Relaxed point defects in Ir2Si3S3 (R-3)

Each is one defect in a periodic cell, named by the atoms that it adds and removes. Nearby atoms may have rearranged, and its site needn't be the most stable one. Unless it was free, the lattice is the bulk crystal's, which may come from another functional.

Ir in place of one Si atom (Ir17S24Si23, charge +3), loosely relaxed in r2SCAN+rVV10:
64
Lattice="-5.7385 -9.9394 0 -11.4771 0 0 0 -6.6263 -9.4907" pbc="T T T"
S -10.701 -15.18 -9.482
S -7.001 -11.565 -9.486
S -3.709 -10.226 -9.463
S -6.469 -8.03 -9.481
S -14.336 -15.834 -8.452
S -12.209 -9.521 -8.458
S -7.876 -14.347 -8.394
Ir -2.826 -8.251 -8.364
Ir -5.7 -13.265 -8.293
Ir -11.491 -13.246 -8.261
Ir -8.597 -8.346 -8.308
Si -3.731 -11.993 -8.074
Si -8.508 -10.646 -8.06
Si -4.911 -7.166 -8.068
Ir -1.351 -6.373 -8.039
Si -15.924 -14.887 -7.202
Si -10.612 -8.511 -7.227
Si -12.302 -11.445 -7.035
Si -6.889 -4.943 -7.046
Si -9.652 -13.396 -6.875
Si -6.541 -12.705 -6.17
Si -2.929 -9.229 -6.203
Si -7.706 -7.906 -6.2
Ir -11.451 -6.61 -6.071
Ir -14.327 -11.54 -5.957
Ir -5.772 -6.644 -5.958
Ir -8.579 -11.605 -5.936
S -10.699 -10.404 -5.798
S -8.561 -4.045 -5.787
S -3.915 -5.194 -5.643
S -4.973 -11.869 -4.763
S -4.426 -8.323 -4.782
S -12.724 -8.207 -4.771
S -9.455 -6.939 -4.765
S -12.249 -4.729 -4.76
S -7.762 -9.62 -4.732
S -8.625 -12.513 -3.695
S -13.522 -11.168 -3.713
S -6.526 -6.192 -3.684
Ir -11.426 -9.904 -3.552
Ir -5.714 -9.945 -3.529
Ir -8.639 -4.952 -3.546
Ir -2.895 -5.018 -3.54
Si -9.457 -8.703 -3.326
Si -14.238 -7.316 -3.324
Si -10.688 -3.886 -3.336
Si -10.35 -11.659 -2.505
Si -4.924 -5.146 -2.451
Si -7.714 -3.126 -2.468
Si -15.21 -10.149 -2.304
Si -6.526 -8.14 -2.289
Si -1.145 -1.638 -2.325
Si -12.25 -9.394 -1.426
Si -8.681 -5.94 -1.431
Si -13.462 -4.58 -1.44
Ir -14.297 -8.325 -1.213
Ir -8.556 -8.283 -1.161
Ir -11.522 -3.339 -1.221
Ir -5.737 -3.323 -1.242
S -8.607 -10.7 -1.142
S -4.94 -7.115 -1.06
S -9.395 -2.099 -1.071
S -13.523 -6.32 -0.013
S -10.186 -5.024 -0.014

Ir in place of one Si atom (Ir17S24Si23, charge -1, atomic moments summing to 1.6 μB), loosely relaxed in r2SCAN+rVV10:
64
Lattice="-5.7385 -9.9394 0 -11.4771 0 0 0 -6.6263 -9.4907" pbc="T T T"
S -13.594 -12.932 -9.473
S -3.86 -10.191 -9.253
S -14.375 -15.83 -8.457
S -7.817 -14.484 -8.459
S -12.248 -9.461 -8.441
Ir -11.483 -13.257 -8.253
Ir -5.693 -13.262 -8.29
Ir -8.621 -8.339 -8.294
Ir -2.911 -8.219 -8.252
Si -8.528 -10.647 -8.086
Si -4.956 -7.165 -8.063
Si -3.756 -12.041 -8.023
Si -16.052 -14.954 -7.22
Si -10.65 -8.451 -7.214
Si -1.968 -6.411 -7.211
Si -9.499 -13.445 -7.05
Si -12.3 -11.441 -7.043
Si -6.906 -4.927 -7.046
Si -6.521 -12.708 -6.196
Si -2.937 -9.24 -6.161
Si -7.733 -7.88 -6.19
Ir -8.561 -11.641 -5.977
Ir -11.457 -6.628 -5.997
Ir -5.798 -6.632 -5.966
Ir -14.318 -11.546 -5.946
S -10.687 -10.425 -5.809
S -3.662 -5.409 -5.815
S -8.583 -4.056 -5.804
S -4.983 -11.842 -4.782
S -7.768 -9.63 -4.769
S -4.451 -8.328 -4.758
S -12.199 -4.7 -4.765
S -12.738 -8.25 -4.743
S -9.434 -6.939 -4.741
S -8.607 -12.506 -3.716
S -13.526 -11.178 -3.699
S -6.511 -6.151 -3.694
Ir -2.859 -5.055 -3.628
Ir -11.407 -9.943 -3.541
Ir -5.742 -9.94 -3.515
Ir -8.641 -4.936 -3.546
Si -9.472 -8.697 -3.324
Si -14.241 -7.321 -3.329
Si -10.676 -3.848 -3.339
Si -10.285 -11.649 -2.46
Si -4.866 -5.133 -2.477
Si -7.701 -3.125 -2.474
Si -15.229 -10.139 -2.297
Si -6.563 -8.126 -2.299
Si -1.162 -1.631 -2.297
Si -12.266 -9.379 -1.449
Si -8.7 -5.934 -1.44
Ir -2.236 -4.386 -1.264
Ir -11.437 -3.255 -1.261
Ir -5.724 -3.323 -1.254
Ir -14.311 -8.328 -1.218
Ir -8.594 -8.238 -1.224
S -4.957 -7.113 -1.075
S -9.392 -2.099 -1.067
S -2.844 -0.755 -1.048
S -10.732 -8.535 -0.025
S -10.201 -5.023 -0.021
S -7.021 -4.94 -0.017
S -6.494 -1.395 -0.004

Ir in place of one Si atom (Ir17S24Si23, charge -3), loosely relaxed in r2SCAN+rVV10:
64
Lattice="-5.7385 -9.9394 0 -11.4771 0 0 0 -6.6263 -9.4907" pbc="T T T"
S -10.144 -11.636 -9.467
S -13.656 -12.926 -9.304
S -3.927 -10.161 -9.26
S -14.406 -15.834 -8.452
S -12.285 -9.496 -8.461
S -7.804 -14.47 -8.445
Ir -5.696 -13.221 -8.299
Ir -8.637 -8.342 -8.304
Ir -2.923 -8.205 -8.267
Ir -11.487 -13.25 -8.236
Si -8.506 -10.636 -8.062
Si -4.965 -7.158 -8.073
Si -3.838 -11.89 -8.021
Si -16.073 -14.92 -7.221
Si -10.687 -8.465 -7.244
Si -1.973 -6.416 -7.223
Si -9.494 -13.436 -7.037
Si -12.32 -11.411 -7.043
Si -6.944 -4.91 -7.017
Si -6.478 -12.609 -6.199
Si -3.006 -9.207 -6.168
Si -7.744 -7.888 -6.199
Ir -8.565 -11.627 -5.965
Ir -14.331 -11.503 -5.95
Ir -11.471 -6.629 -6.032
Ir -5.823 -6.625 -5.983
S -10.695 -10.422 -5.809
S -3.704 -5.378 -5.786
S -8.64 -4.037 -5.778
S -5.012 -11.712 -4.899
S -0.745 -4.644 -4.871
S -7.771 -9.63 -4.754
S -12.724 -8.251 -4.758
S -4.494 -8.319 -4.821
S -9.435 -6.961 -4.766
S -13.538 -11.166 -3.702
S -6.471 -6.128 -3.696
Ir -2.843 -4.998 -3.685
S -2.835 -2.573 -3.678
Ir -11.39 -9.935 -3.534
Ir -5.734 -9.906 -3.508
Ir -8.661 -5.011 -3.523
Si -9.463 -8.689 -3.313
Si -13.827 -7.137 -3.19
Si -10.943 -4.645 -3.027
Si -10.269 -11.65 -2.458
Si -4.808 -5.079 -2.489
Si -7.763 -3.143 -2.497
Si -15.216 -10.083 -2.316
Si -6.522 -8.104 -2.287
Si -1.073 -1.691 -2.321
Ir -12.541 -5.792 -1.71
Si -12.228 -9.35 -1.439
Si -8.678 -5.951 -1.426
Ir -5.758 -3.306 -1.28
Ir -14.247 -8.271 -1.174
Ir -8.566 -8.238 -1.206
Ir -11.426 -3.334 -1.204
S -4.926 -7.073 -1.076
S -9.471 -2.068 -1.088
S -2.811 -0.774 -1.065
S -10.707 -8.533 -0.006
S -7.022 -4.919 -0.027
S -6.517 -1.372 -0.02

Ir in place of one Si atom (Ir17S24Si23, charge +2, atomic moments summing to 1 μB), loosely relaxed in r2SCAN+rVV10:
64
Lattice="-5.7385 -9.9394 0 -11.4771 0 0 0 -6.6263 -9.4907" pbc="T T T"
S -6.999 -11.559 -9.487
S -3.704 -10.227 -9.464
S -6.466 -8.023 -9.479
S -14.344 -15.834 -8.455
S -12.207 -9.521 -8.459
S -7.861 -14.35 -8.425
Ir -5.688 -13.258 -8.288
Ir -11.49 -13.248 -8.254
Ir -8.601 -8.349 -8.31
Ir -2.838 -8.268 -8.349
Si -3.728 -11.99 -8.071
Si -8.507 -10.648 -8.062
Si -4.902 -7.164 -8.059
Ir -1.336 -6.38 -8.021
Si -15.946 -14.905 -7.203
Si -10.611 -8.511 -7.224
Si -12.302 -11.444 -7.035
Si -6.894 -4.948 -7.047
Si -9.636 -13.415 -6.882
Si -6.541 -12.708 -6.175
Si -2.929 -9.219 -6.196
Si -7.718 -7.914 -6.199
Ir -14.326 -11.534 -5.957
Ir -5.797 -6.658 -5.967
Ir -11.429 -6.634 -6.046
Ir -8.576 -11.611 -5.943
S -10.698 -10.411 -5.798
S -8.568 -4.045 -5.794
S -3.915 -5.206 -5.651
S -4.979 -11.86 -4.772
S -4.434 -8.314 -4.778
S -12.733 -8.22 -4.758
S -9.444 -6.94 -4.755
S -12.253 -4.728 -4.761
S -7.767 -9.624 -4.735
S -8.615 -12.51 -3.695
S -13.527 -11.163 -3.711
S -6.527 -6.186 -3.687
Ir -11.42 -9.917 -3.549
Ir -5.721 -9.943 -3.523
Ir -2.901 -5.014 -3.536
Ir -8.64 -4.94 -3.548
Si -9.465 -8.705 -3.32
Si -14.245 -7.312 -3.327
Si -10.693 -3.879 -3.342
Si -10.328 -11.651 -2.492
Si -4.928 -5.144 -2.453
Si -7.71 -3.12 -2.469
Si -15.218 -10.144 -2.304
Si -6.536 -8.141 -2.286
Si -1.14 -1.632 -2.313
Si -13.448 -4.588 -1.452
Si -12.252 -9.39 -1.43
Si -8.682 -5.93 -1.438
Ir -14.301 -8.326 -1.219
Ir -8.569 -8.254 -1.185
Ir -11.516 -3.34 -1.224
Ir -5.731 -3.316 -1.242
S -8.589 -10.696 -1.123
S -4.948 -7.111 -1.061
S -9.394 -2.096 -1.073
S -10.705 -8.548 0
S -13.519 -6.321 -0.016
S -10.184 -5.026 -0.012

Ir in place of one Si atom (Ir17S24Si23, charge -2, atomic moments summing to 2.3 μB), loosely relaxed in r2SCAN+rVV10:
64
Lattice="-5.7385 -9.9394 0 -11.4771 0 0 0 -6.6263 -9.4907" pbc="T T T"
S -6.499 -8.004 -9.487
S -3.865 -10.195 -9.265
S -14.372 -15.822 -8.455
S -7.797 -14.481 -8.466
S -12.249 -9.478 -8.451
Ir -11.484 -13.254 -8.252
Ir -5.679 -13.258 -8.28
Ir -8.62 -8.339 -8.289
Ir -2.911 -8.225 -8.261
Si -8.53 -10.649 -8.081
Si -4.954 -7.164 -8.065
Si -3.741 -12.031 -8.034
Si -16.048 -14.954 -7.218
Si -10.657 -8.455 -7.218
Si -1.968 -6.412 -7.224
Si -9.497 -13.451 -7.063
Si -12.307 -11.443 -7.049
Si -6.904 -4.925 -7.044
Si -6.52 -12.712 -6.184
Si -2.945 -9.243 -6.17
Si -7.743 -7.883 -6.179
Ir -8.566 -11.648 -5.975
Ir -11.458 -6.63 -6.001
Ir -5.807 -6.643 -5.97
Ir -14.318 -11.548 -5.94
S -3.675 -5.416 -5.869
S -10.695 -10.43 -5.81
S -8.584 -4.058 -5.799
S -4.984 -11.854 -4.767
S -7.776 -9.64 -4.763
S -12.742 -8.252 -4.751
S -4.459 -8.338 -4.763
S -12.206 -4.71 -4.76
S -9.436 -6.939 -4.737
S -13.525 -11.169 -3.698
S -6.488 -6.155 -3.676
Ir -2.906 -5.066 -3.711
S -2.878 -2.595 -3.707
Ir -11.402 -9.935 -3.537
Ir -5.745 -9.946 -3.512
Ir -8.63 -4.934 -3.538
Si -9.467 -8.695 -3.322
Si -14.246 -7.308 -3.332
Si -10.681 -3.87 -3.311
Si -10.292 -11.653 -2.459
Si -7.7 -3.117 -2.471
Si -4.784 -5.118 -2.399
Si -15.232 -10.137 -2.294
Si -6.557 -8.118 -2.304
Si -1.163 -1.656 -2.287
Si -12.267 -9.37 -1.446
Si -8.693 -5.93 -1.437
Ir -2.295 -4.378 -1.31
Ir -14.314 -8.323 -1.224
Ir -8.59 -8.234 -1.221
Ir -11.425 -3.251 -1.228
Ir -5.741 -3.305 -1.236
S -4.958 -7.12 -1.058
S -9.367 -2.083 -1.066
S -2.848 -0.757 -1.055
S -10.729 -8.532 -0.022
S -13.567 -6.266 -0.007
S -10.201 -5.019 -0.023
S -7.022 -4.934 -0.014

Ir in place of one Si atom (Ir17S24Si23, charge -4, atomic moments summing to 0.7 μB), loosely relaxed in r2SCAN+rVV10:
64
Lattice="-5.7385 -9.9394 0 -11.4771 0 0 0 -6.6263 -9.4907" pbc="T T T"
S -10.159 -11.629 -9.472
S -13.652 -12.907 -9.266
S -3.904 -10.157 -9.29
S -12.291 -9.487 -8.456
S -7.802 -14.472 -8.445
S -8.653 -5.897 -8.443
Ir -5.687 -13.219 -8.301
Ir -8.632 -8.345 -8.297
Ir -2.929 -8.2 -8.267
Ir -11.482 -13.249 -8.231
Si -8.508 -10.641 -8.065
Si -4.976 -7.157 -8.078
Si -3.806 -11.889 -8.041
Si -16.062 -14.92 -7.225
Si -10.685 -8.465 -7.242
Si -1.977 -6.416 -7.218
Si -12.334 -11.41 -7.057
Si -9.494 -13.446 -7.031
Si -6.952 -4.908 -7.022
Si -6.476 -12.616 -6.198
Si -3.029 -9.208 -6.173
Si -7.754 -7.88 -6.196
Ir -8.567 -11.632 -5.966
Ir -14.337 -11.501 -5.953
Ir -11.47 -6.627 -6.033
Ir -5.832 -6.623 -5.986
S -14.38 -13.97 -5.775
S -10.698 -10.426 -5.818
S -3.694 -5.391 -5.769
S -5.016 -11.721 -4.893
S -4.531 -8.344 -4.864
S -0.735 -4.645 -4.864
S -7.785 -9.627 -4.757
S -12.731 -8.251 -4.762
S -9.44 -6.95 -4.76
S -13.539 -11.17 -3.711
S -6.469 -6.128 -3.696
Ir -2.823 -5.011 -3.668
S -2.84 -2.58 -3.678
Ir -11.393 -9.938 -3.547
Ir -5.751 -9.914 -3.515
Ir -8.659 -4.992 -3.522
Si -9.476 -8.682 -3.314
Si -13.728 -7.134 -3.123
Si -10.938 -4.61 -3.003
Si -10.274 -11.651 -2.466
Si -4.791 -5.094 -2.48
Si -7.762 -3.13 -2.488
Si -15.234 -10.099 -2.317
Si -6.526 -8.103 -2.292
Si -1.079 -1.686 -2.309
Ir -12.473 -5.813 -1.707
Si -12.242 -9.323 -1.467
Si -8.696 -5.946 -1.431
Ir -5.752 -3.31 -1.284
Ir -14.291 -8.332 -1.211
Ir -8.572 -8.235 -1.207
Ir -11.433 -3.295 -1.171
S -4.925 -7.081 -1.077
S -9.447 -2.059 -1.096
S -2.824 -0.769 -1.069
S -10.726 -8.53 -0.017
S -7.022 -4.919 -0.026
S -6.508 -1.382 -0.011

Ir in place of one S atom (Ir17S23Si24, charge +1), loosely relaxed in r2SCAN+rVV10:
64
Lattice="-5.7385 -9.9394 0 -11.4771 0 0 0 -6.6263 -9.4907" pbc="T T T"
S -3.736 -10.208 -9.476
S -6.491 -8.022 -9.484
Ir -13.643 -12.916 -9.402
S -12.243 -9.459 -8.457
S -14.365 -15.805 -8.437
S -7.802 -14.48 -8.445
Ir -11.451 -13.285 -8.283
Ir -5.709 -13.227 -8.265
Ir -8.624 -8.332 -8.291
Ir -2.893 -8.231 -8.287
Si -8.53 -10.637 -8.068
Si -4.939 -7.179 -8.065
Si -3.79 -11.941 -8.028
Si -16.055 -14.929 -7.199
Si -10.65 -8.456 -7.203
Si -1.98 -6.415 -7.201
Si -12.346 -11.433 -7.107
Si -9.46 -13.462 -7.036
Si -6.909 -4.929 -7.046
Si -6.536 -12.697 -6.165
Si -2.944 -9.223 -6.171
Si -7.746 -7.869 -6.184
Ir -11.466 -6.626 -5.989
Ir -5.793 -6.635 -5.956
Ir -8.585 -11.635 -5.948
Ir -14.335 -11.518 -5.932
S -14.32 -13.978 -5.798
S -10.713 -10.42 -5.824
S -3.653 -5.421 -5.806
S -4.983 -11.853 -4.753
S -7.783 -9.631 -4.767
S -4.462 -8.316 -4.758
S -12.753 -8.239 -4.747
S -9.432 -6.926 -4.744
S -12.233 -4.711 -4.739
S -8.624 -12.514 -3.695
S -13.533 -11.164 -3.697
S -6.515 -6.148 -3.698
Ir -2.878 -5.027 -3.556
Ir -11.415 -9.923 -3.547
Ir -5.747 -9.939 -3.524
Ir -8.639 -4.928 -3.55
Si -9.467 -8.684 -3.322
Si -14.259 -7.333 -3.316
Si -10.686 -3.86 -3.324
Si -10.308 -11.633 -2.471
Si -4.905 -5.126 -2.463
Si -7.719 -3.114 -2.462
Si -15.229 -10.174 -2.323
Si -6.553 -8.112 -2.303
Si -1.163 -1.622 -2.297
Si -12.26 -9.402 -1.442
Si -8.68 -5.927 -1.435
Si -13.456 -4.598 -1.402
Ir -14.322 -8.362 -1.23
Ir -8.576 -8.233 -1.205
Ir -11.522 -3.31 -1.224
Ir -5.735 -3.304 -1.243
S -4.946 -7.082 -1.063
S -9.406 -2.097 -1.065
S -2.84 -0.745 -1.055
S -10.691 -8.569 -0.012
S -10.176 -5.016 -0.012
S -7.019 -4.923 -0.003

Ir in place of one S atom (Ir17S23Si24, charge +3), loosely relaxed in r2SCAN+rVV10:
64
Lattice="-5.7385 -9.9394 0 -11.4771 0 0 0 -6.6263 -9.4907" pbc="T T T"
S -6.491 -8.045 -9.462
S -3.753 -10.25 -9.411
S -14.451 -15.863 -8.502
S -7.814 -14.483 -8.44
S -12.257 -9.483 -8.429
Ir -11.488 -13.273 -8.331
Ir -5.706 -13.211 -8.258
Ir -8.635 -8.355 -8.293
Ir -2.902 -8.249 -8.261
Si -8.513 -10.64 -8.045
Si -4.949 -7.201 -8.033
Si -3.988 -11.853 -7.831
Si -16.069 -14.954 -7.213
Si -10.651 -8.467 -7.192
Si -1.963 -6.434 -7.201
Si -9.509 -13.45 -7.069
Si -12.334 -11.451 -7.086
Si -12.629 -14.848 -7.046
Si -7.734 -7.893 -6.183
Si -6.557 -12.705 -6.142
Si -2.938 -9.23 -6.144
Ir -8.613 -11.653 -5.952
Ir -11.469 -6.64 -5.982
Ir -5.799 -6.62 -5.951
Ir -14.341 -11.54 -5.919
S -10.725 -10.436 -5.804
S -3.701 -5.368 -5.756
S -8.586 -4.069 -5.811
S -7.743 -9.662 -4.752
S -12.21 -4.719 -4.757
S -4.995 -11.87 -4.709
S -12.739 -8.264 -4.745
S -4.462 -8.322 -4.741
S -9.426 -6.953 -4.74
S -13.522 -11.159 -3.675
S -6.503 -6.156 -3.691
S -2.869 -2.578 -3.689
Ir -8.623 -4.947 -3.55
Ir -11.403 -9.938 -3.526
Ir -5.704 -9.93 -3.469
Ir -2.83 -5.053 -3.516
Si -9.452 -8.702 -3.312
Si -14.217 -7.36 -3.349
Si -10.674 -3.915 -3.326
Si -10.307 -11.645 -2.458
Si -4.924 -5.146 -2.457
Si -7.706 -3.135 -2.478
Si -15.196 -10.126 -2.27
Si -6.521 -8.115 -2.257
Si -1.143 -1.618 -2.27
Ir -12.594 -6.247 -1.644
Si -8.682 -5.955 -1.458
Si -12.191 -9.431 -1.396
Si -2.176 -4.329 -1.361
Ir -8.561 -8.244 -1.2
Ir -11.535 -3.415 -1.2
Ir -5.733 -3.322 -1.237
Ir -14.197 -8.29 -1.145
S -4.903 -7.055 -1.03
S -9.436 -2.115 -1.04
S -2.822 -0.753 -1.035
S -10.675 -8.566 -0.019
S -10.178 -5.049 -0.023
S -7.037 -4.927 0.001

Ir in place of one S atom (Ir17S23Si24, charge -1), loosely relaxed in r2SCAN+rVV10:
64
Lattice="-5.7385 -9.9394 0 -11.4771 0 0 0 -6.6263 -9.4907" pbc="T T T"
S -10.707 -15.182 -9.488
S -10.203 -11.649 -9.488
S -7.031 -11.569 -9.484
S -3.675 -10.232 -9.485
S -6.485 -8.032 -9.474
Ir -7.881 -14.292 -8.393
S -12.251 -9.461 -8.438
S -8.622 -5.894 -8.439
Ir -5.598 -13.216 -8.271
Ir -8.624 -8.348 -8.29
Ir -2.904 -8.235 -8.28
Ir -11.499 -13.25 -8.234
Si -3.681 -11.98 -8.073
Si -8.531 -10.648 -8.05
Si -4.933 -7.176 -8.044
Si -1.986 -6.311 -7.284
Si -16.045 -14.946 -7.215
Si -10.659 -8.431 -7.218
Si -9.526 -13.489 -6.983
Si -12.296 -11.434 -7.027
Si -6.902 -4.93 -7.016
Si -6.556 -12.75 -6.206
Si -2.945 -9.227 -6.183
Si -7.737 -7.891 -6.187
Ir -11.471 -6.623 -6.001
Ir -8.577 -11.642 -5.943
Ir -14.314 -11.531 -5.948
Ir -5.807 -6.645 -5.949
S -10.698 -10.408 -5.802
S -8.574 -4.048 -5.782
S -3.739 -5.396 -5.719
S -4.991 -11.868 -4.761
S -7.76 -9.637 -4.768
S -12.754 -8.232 -4.752
S -9.434 -6.934 -4.761
S -4.456 -8.334 -4.743
S -12.232 -4.723 -4.741
S -13.546 -11.174 -3.687
S -6.521 -6.16 -3.683
S -2.888 -2.58 -3.692
Ir -11.421 -9.937 -3.546
Ir -5.737 -9.949 -3.497
Ir -2.892 -5.03 -3.524
Ir -8.641 -4.933 -3.528
Si -9.477 -8.703 -3.357
Si -14.254 -7.331 -3.316
Si -10.69 -3.87 -3.321
Si -10.31 -11.639 -2.459
Si -4.917 -5.14 -2.454
Si -7.723 -3.125 -2.448
Si -15.227 -10.153 -2.289
Si -6.556 -8.135 -2.273
Si -1.165 -1.626 -2.285
Si -12.256 -9.4 -1.432
Si -8.711 -5.957 -1.433
Si -13.466 -4.571 -1.434
Ir -8.615 -8.253 -1.262
Ir -14.301 -8.337 -1.215
Ir -11.532 -3.33 -1.213
Ir -5.735 -3.319 -1.242
S -4.944 -7.106 -1.081
S -9.41 -2.098 -1.052
S -2.853 -0.753 -1.066
S -13.494 -6.321 -0.03

Ir in place of one S atom (Ir17S23Si24, charge -3), loosely relaxed in r2SCAN+rVV10:
64
Lattice="-5.7385 -9.9394 0 -11.4771 0 0 0 -6.6263 -9.4907" pbc="T T T"
S -10.67 -15.178 -9.489
S -6.478 -8.027 -9.464
S -6.984 -11.547 -9.424
Ir -7.852 -14.326 -8.413
S -12.246 -9.459 -8.438
S -8.606 -5.886 -8.428
Ir -5.532 -13.184 -8.289
Ir -8.622 -8.346 -8.281
Ir -2.903 -8.23 -8.264
Ir -11.476 -13.249 -8.225
Si -3.657 -11.963 -8.07
Si -8.507 -10.646 -8.029
Si -4.93 -7.166 -8.034
Si -1.98 -6.295 -7.253
Si -16.038 -14.921 -7.21
Si -10.655 -8.434 -7.214
Si -9.471 -13.496 -7
Si -12.293 -11.438 -7.02
Si -6.883 -4.922 -7.01
Si -6.881 -13.058 -6.444
Si -2.95 -9.23 -6.174
Si -7.736 -7.895 -6.174
Ir -11.461 -6.63 -6.005
Ir -8.639 -11.629 -5.927
Ir -14.31 -11.529 -5.935
Ir -5.811 -6.643 -5.938
S -10.713 -10.386 -5.798
S -8.554 -4.04 -5.774
S -3.737 -5.402 -5.717
S -7.749 -9.635 -4.781
S -12.753 -8.228 -4.75
S -9.429 -6.93 -4.776
S -5.009 -11.883 -4.749
S -4.454 -8.331 -4.725
S -12.233 -4.743 -4.732
S -8.631 -12.508 -3.69
S -13.551 -11.175 -3.671
S -6.524 -6.152 -3.672
Ir -11.434 -9.941 -3.557
Ir -5.727 -9.94 -3.476
Ir -2.893 -5.032 -3.519
Ir -8.636 -4.918 -3.523
Si -9.489 -8.695 -3.386
Si -10.68 -3.794 -3.365
Si -14.258 -7.328 -3.31
Si -10.311 -11.631 -2.454
Si -4.923 -5.147 -2.445
Si -7.721 -3.129 -2.431
Si -15.221 -10.149 -2.284
Si -1.163 -1.615 -2.283
Si -6.586 -8.155 -2.23
Si -12.238 -9.397 -1.422
Si -8.747 -5.991 -1.444
Si -13.456 -4.562 -1.438
Ir -8.672 -8.254 -1.303
Ir -14.287 -8.332 -1.215
Ir -11.528 -3.32 -1.22
Ir -5.729 -3.315 -1.235
S -8.583 -10.669 -1.05
S -4.938 -7.088 -1.081
S -9.406 -2.096 -1.044
S -13.465 -6.305 -0.042
S -10.193 -5.019 -0.008
S -3.647 -3.592 -0.004

Ir in place of one S atom (Ir17S23Si24, charge +2, atomic moments summing to 0.7 μB), loosely relaxed in r2SCAN+rVV10:
64
Lattice="-5.7385 -9.9394 0 -11.4771 0 0 0 -6.6263 -9.4907" pbc="T T T"
S -6.488 -8.048 -9.456
S -3.75 -10.255 -9.413
S -8.713 -5.942 -8.485
S -7.808 -14.485 -8.437
Ir -11.494 -13.286 -8.357
S -12.253 -9.483 -8.433
Ir -5.699 -13.217 -8.261
Ir -8.636 -8.36 -8.287
Ir -2.895 -8.255 -8.258
Si -8.52 -10.649 -8.052
Si -4.941 -7.199 -8.036
Si -3.974 -11.857 -7.843
Si -16.068 -14.956 -7.208
Si -10.655 -8.474 -7.186
Si -1.965 -6.434 -7.201
Si -12.642 -14.86 -7.081
Si -9.533 -13.443 -7.056
Si -12.35 -11.476 -7.119
Si -7.735 -7.892 -6.184
Si -6.556 -12.709 -6.145
Si -2.939 -9.228 -6.139
Ir -8.603 -11.65 -5.956
Ir -11.471 -6.638 -5.978
Ir -5.805 -6.623 -5.963
Ir -14.343 -11.537 -5.918
S -10.733 -10.449 -5.814
S -3.694 -5.384 -5.771
S -8.582 -4.068 -5.817
S -7.748 -9.651 -4.752
S -12.213 -4.714 -4.753
S -4.995 -11.867 -4.713
S -12.741 -8.259 -4.736
S -4.456 -8.317 -4.736
S -9.429 -6.95 -4.736
S -8.61 -12.503 -3.693
S -13.522 -11.157 -3.674
S -6.502 -6.152 -3.695
Ir -11.401 -9.938 -3.527
Ir -5.708 -9.927 -3.472
Ir -2.856 -5.029 -3.541
Ir -8.624 -4.944 -3.549
Si -9.452 -8.7 -3.31
Si -14.197 -7.328 -3.325
Si -10.676 -3.912 -3.321
Si -10.307 -11.643 -2.457
Si -4.922 -5.137 -2.465
Si -7.707 -3.129 -2.476
Si -15.206 -10.116 -2.257
Si -6.515 -8.108 -2.259
Si -1.14 -1.617 -2.272
Ir -12.638 -6.274 -1.567
Si -8.684 -5.954 -1.456
Si -12.18 -9.422 -1.392
Si -2.171 -4.331 -1.38
Ir -8.555 -8.244 -1.2
Ir -11.526 -3.395 -1.2
Ir -5.734 -3.321 -1.237
Ir -14.184 -8.295 -1.125
S -4.891 -7.052 -1.033
S -9.434 -2.113 -1.044
S -2.82 -0.755 -1.035
S -10.658 -8.586 -0.007
S -10.175 -5.043 -0.021
S -7.034 -4.931 -0.002

Ir in place of one S atom (Ir17S23Si24, charge -2, atomic moments summing to 0.6 μB), loosely relaxed in r2SCAN+rVV10:
64
Lattice="-5.7385 -9.9394 0 -11.4771 0 0 0 -6.6263 -9.4907" pbc="T T T"
S -10.693 -15.181 -9.488
S -7.012 -11.567 -9.455
S -6.483 -8.031 -9.469
Ir -7.836 -14.306 -8.41
S -12.25 -9.459 -8.438
S -8.616 -5.888 -8.434
Ir -5.56 -13.191 -8.268
Ir -8.624 -8.344 -8.284
Ir -2.904 -8.233 -8.275
Ir -11.486 -13.25 -8.231
Si -3.661 -11.967 -8.078
Si -8.519 -10.645 -8.041
Si -4.932 -7.17 -8.04
Si -1.982 -6.299 -7.277
Si -16.044 -14.936 -7.213
Si -10.659 -8.429 -7.217
Si -9.471 -13.497 -7.013
Si -12.292 -11.44 -7.024
Si -6.889 -4.922 -7.011
Si -6.64 -12.825 -6.266
Si -2.947 -9.229 -6.182
Si -7.739 -7.888 -6.179
Ir -11.469 -6.625 -6.002
Ir -8.605 -11.631 -5.938
Ir -14.309 -11.531 -5.945
Ir -5.808 -6.644 -5.944
S -10.705 -10.4 -5.803
S -8.562 -4.047 -5.775
S -3.731 -5.396 -5.726
S -5.015 -11.887 -4.774
S -7.765 -9.63 -4.771
S -12.756 -8.231 -4.752
S -9.435 -6.931 -4.766
S -4.458 -8.336 -4.739
S -12.232 -4.735 -4.727
S -13.559 -11.177 -3.677
S -6.523 -6.162 -3.676
S -2.897 -2.578 -3.693
Ir -11.431 -9.942 -3.554
Ir -5.742 -9.951 -3.498
Ir -2.895 -5.033 -3.522
Ir -8.637 -4.929 -3.521
Si -9.488 -8.696 -3.368
Si -14.261 -7.332 -3.316
Si -10.688 -3.853 -3.332
Si -10.314 -11.637 -2.456
Si -4.921 -5.149 -2.445
Si -7.727 -3.127 -2.435
Si -15.234 -10.152 -2.288
Si -6.58 -8.149 -2.258
Si -1.17 -1.626 -2.288
Si -12.25 -9.398 -1.428
Si -8.728 -5.977 -1.431
Si -13.465 -4.566 -1.437
Ir -8.65 -8.258 -1.278
Ir -14.3 -8.337 -1.218
Ir -11.533 -3.327 -1.216
Ir -5.735 -3.32 -1.24
S -4.95 -7.105 -1.073
S -2.851 -0.745 -1.06
S -9.412 -2.097 -1.045
S -13.479 -6.314 -0.041
S -10.197 -5.019 0
S -3.661 -3.596 -0.005
